Relaxed crystal structures

Zr5Zn4 (Im-3m), relaxed in r2SCAN:
{"group": "Im-3m", "cell": {"a": 13.372}, "sites": [["Zr", "6b", 0, 0.5, 0.5], ["Zr", "16f", 0.1212, 0.1212, 0.1212], ["Zr", "48k", 0.127, 0.127, 0.3733], ["Zn", "8c", 0.25, 0.25, 0.25], ["Zn", "12d", 0.25, 0, 0.5], ["Zn", "12e", 0.2546, 0, 0], ["Zn", "24h", 0, 0.2475, 0.2475]]}

Zr5Co4 (I-43m), relaxed in r2SCAN:
{"group": "I-43m", "cell": {"a": 12.95}, "sites": [["Zr", "6b", 0, 0.5, 0.5], ["Zr", "8c", 0.2434, 0.2434, 0.2434], ["Zr", "12d", 0.25, 0.5, 0], ["Zr", "12e", 0.2716, 0, 0], ["Zr", "24g", 0.2506, 0.2506, -0.0066], ["Zr", "8c", 0.0866, 0.0866, 0.0866], ["Co", "8c", 0.8683, 0.8683, 0.8683], ["Co", "24g", 0.1262, 0.1262, 0.375], ["Co", "24g", 0.8695, 0.8695, 0.6219]]}

Zr5Os4 (I-43m), relaxed in r2SCAN:
{"group": "I-43m", "cell": {"a": 13.183}, "sites": [["Zr", "6b", 0, 0.5, 0.5], ["Zr", "8c", 0.2463, 0.2463, 0.2463], ["Zr", "12d", 0.25, 0.5, 0], ["Zr", "12e", 0.2659, 0, 0], ["Zr", "24g", 0.2511, 0.2511, -0.0025], ["Zr", "8c", 0.0866, 0.0866, 0.0866], ["Os", "8c", 0.872, 0.872, 0.872], ["Os", "24g", 0.1249, 0.1249, 0.3746], ["Os", "24g", 0.8729, 0.8729, 0.6221]]}

Zr5Tc4 (I-43m), relaxed in r2SCAN:
{"group": "I-43m", "cell": {"a": 13.205}, "sites": [["Zr", "6b", 0, 0.5, 0.5], ["Zr", "8c", 0.246, 0.246, 0.246], ["Zr", "12d", 0.25, 0.5, 0], ["Zr", "12e", 0.27, 0, 0], ["Zr", "24g", 0.2527, 0.2527, -0.004], ["Zr", "8c", 0.0918, 0.0918, 0.0918], ["Tc", "8c", 0.8783, 0.8783, 0.8783], ["Tc", "24g", 0.1243, 0.1243, 0.3733], ["Tc", "24g", 0.8721, 0.8721, 0.624]]}

Zr5In4 (I4/mmm), relaxed in PBEsol:
{"group": "I4/mmm", "cell": {"a": 10.159, "c": 3.778}, "sites": [["Zr", "2a", 0, 0, 0], ["Zr", "8i", 0.3299, 0, 0], ["In", "8h", 0.3282, 0.3282, 0]]}

Zr5In4 (P4/mmm), relaxed in r2SCAN:
{"group": "P4/mmm", "cell": {"a": 9.625, "c": 4.305}, "sites": [["Zr", "1a", 0, 0, 0], ["Zr", "1d", 0.5, 0.5, 0.5], ["Zr", "4k", 0.1699, 0.1699, 0.5], ["Zr", "4o", 0.1686, 0.5, 0.5], ["In", "4l", 0.3291, 0, 0], ["In", "4j", 0.3347, 0.3347, 0]]}

Zr5Cd4 (P4/mmm), relaxed in PBEsol:
{"group": "P4/mmm", "cell": {"a": 9.279, "c": 4.347}, "sites": [["Zr", "1a", 0, 0, 0], ["Zr", "1d", 0.5, 0.5, 0.5], ["Zr", "4k", 0.1667, 0.1667, 0.5], ["Zr", "4o", 0.1677, 0.5, 0.5], ["Cd", "4l", 0.3377, 0, 0], ["Cd", "4j", 0.3338, 0.3338, 0]]}

Zr5In4 (I4/mmm), relaxed in r2SCAN:
{"group": "I4/mmm", "cell": {"a": 3.143, "c": 40.472}, "sites": [["Zr", "2a", 0, 0, 0], ["Zr", "4e", 0, 0, 0.1096], ["Zr", "4e", 0, 0, 0.2215], ["In", "4e", 0, 0, 0.4452], ["In", "4e", 0, 0, 0.3355]]}

Zr5Al4 (P63/mcm), relaxed in PBEsol:
{"group": "P6_3/mcm", "cell": {"a": 8.378, "c": 5.729}, "sites": [["Zr", "4d", "1/3", "2/3", 0], ["Zr", "6g", 0.2922, 0, 0.25], ["Al", "6g", 0.6315, 0, 0.25], ["Al", "2b", 0, 0, 0]]}

Hf4Zr5 (P63/mmc), relaxed in PBEsol:
{"group": "P6_3/mmc", "cell": {"a": 9.524, "c": 15.194}, "sites": [["Zr", "6h", 0.4461, 0.8922, 0.25], ["Zr", "12k", 0.222, 0.444, 0.0828], ["Zr", "12k", 0.8881, 0.7762, 0.0852], ["Hf", "6h", 0.1101, 0.2202, 0.25], ["Hf", "6h", 0.7771, 0.5542, 0.25], ["Hf", "12k", 0.5566, 0.1132, 0.0835]]}

Mg4Zr5 (P63/mmc), relaxed in r2SCAN:
{"group": "P6_3/mmc", "cell": {"a": 9.583, "c": 15.364}, "sites": [["Mg", "6h", 0.4457, 0.8914, 0.25], ["Mg", "12k", 0.2239, 0.4478, 0.0875], ["Zr", "12k", 0.881, 0.762, 0.0754], ["Mg", "6h", 0.1052, 0.2104, 0.25], ["Zr", "6h", 0.7804, 0.5608, 0.25], ["Zr", "12k", 0.5588, 0.1176, 0.0833]]}

MgZr (P4/nmm), relaxed in r2SCAN:
{"group": "P4/nmm", "origin": 2, "cell": {"a": 3.083, "c": 9.676}, "sites": [["Zr", "2c", 0.25, 0.25, 0.1166], ["Mg", "2c", 0.25, 0.25, 0.6236]]}

Mg4Zr5 (P63mc), relaxed in r2SCAN:
{"group": "P6_3mc", "cell": {"a": 9.627, "c": 15.373}, "sites": [["Mg", "6c", 0.4437, 0.5563, 0.25], ["Mg", "6c", 0.2231, 0.7769, 0.0815], ["Mg", "6c", 0.2218, 0.7782, 0.4135], ["Mg", "6c", 0.556, 0.444, 0.4167], ["Zr", "6c", 0.1084, 0.8916, 0.2435], ["Zr", "6c", 0.7847, 0.2153, 0.245], ["Zr", "6c", 0.5583, 0.4417, 0.0884], ["Zr", "6c", 0.8865, 0.1135, 0.077], ["Zr", "6c", 0.8883, 0.1117, 0.4122]]}
